Relaxed surfaces of C4Hf8S8Cu (P3m1)

Miller indices refer to the conventional cell with roughly a = 6.9 Å, c = 9.0 Å. A slab's termination, or an adsorbate's site, needn't be the most stable one. Unless it was free, the lattice is the bulk crystal's, which may come from another functional.

A (0001) slab (4 C, 1 Cu, 8 Hf and 8 S atoms), relaxed in RPBE with the first 12 atoms held:
21
Lattice="6.9345 0 0 -3.4673 6.0055 0 0 0 22.1379" pbc="T T F"
S 0 2.003 6.296
S 3.467 2.002 6.294
S -1.732 5.004 6.296
S 1.732 5.004 6.296
Hf 1.731 0.999 7.843
Hf 5.204 0.999 7.843
Hf 0 4.004 7.84
Hf 3.467 4.007 7.843
C 0 0 9.192
C 3.467 0.008 9.181
C 1.74 2.999 9.181
C 5.194 2.999 9.181
Hf 3.467 2.002 10.4
Hf 0 2.02 10.474
Hf -1.718 4.996 10.474
Hf 1.718 4.996 10.474
S 1.701 0.982 12.105
S 5.233 0.982 12.105
S 0 4.004 12.059
S 3.467 4.041 12.105
Cu 3.467 2.002 13.117

A (0001) slab with F added as an adsorbate (4 C, 1 Cu, 1 F, 8 Hf and 8 S atoms), relaxed in RPBE with the first 12 atoms held:
22
Lattice="6.9345 0 0 -3.4673 6.0055 0 0 0 22.1379" pbc="T T F"
S 0 2.003 6.296
S 3.467 2.002 6.294
S -1.732 5.004 6.296
S 1.732 5.004 6.296
Hf 1.731 0.999 7.843
Hf 5.204 0.999 7.843
Hf 0 4.004 7.84
Hf 3.467 4.007 7.843
C 0 0 9.192
C 3.467 0.008 9.181
C 1.74 2.999 9.181
C 5.194 2.999 9.181
Hf 0 2.019 10.489
Hf 3.468 2.002 10.459
Hf -1.718 4.996 10.489
Hf 1.719 4.996 10.488
S 1.728 0.998 12.087
S 5.208 0.997 12.085
S 0.001 4.004 12.062
S 3.468 4.012 12.085
Cu 3.47 2.003 13.368
F 3.503 2.023 15.157
